Relaxed surfaces of LaSiI (P-3m1)

Miller indices refer to the conventional cell with roughly a = 4.2 Å, c = 12.1 Å. A slab's termination, or an adsorbate's site, needn't be the most stable one. Unless it was free, the lattice is the bulk crystal's, which may come from another functional.

A (0001) slab (2 I, 2 La and 2 Si atoms), relaxed in r2SCAN:
6
Lattice="4.2407 0 0 -2.1203 3.6725 0 0 0 24.1266" pbc="T T F"
I 2.12 1.224 7.82
La 0 0 10.007
Si 0 2.448 11.995
Si 2.12 1.224 12.131
La 0 0 14.12
I 0 2.448 16.307
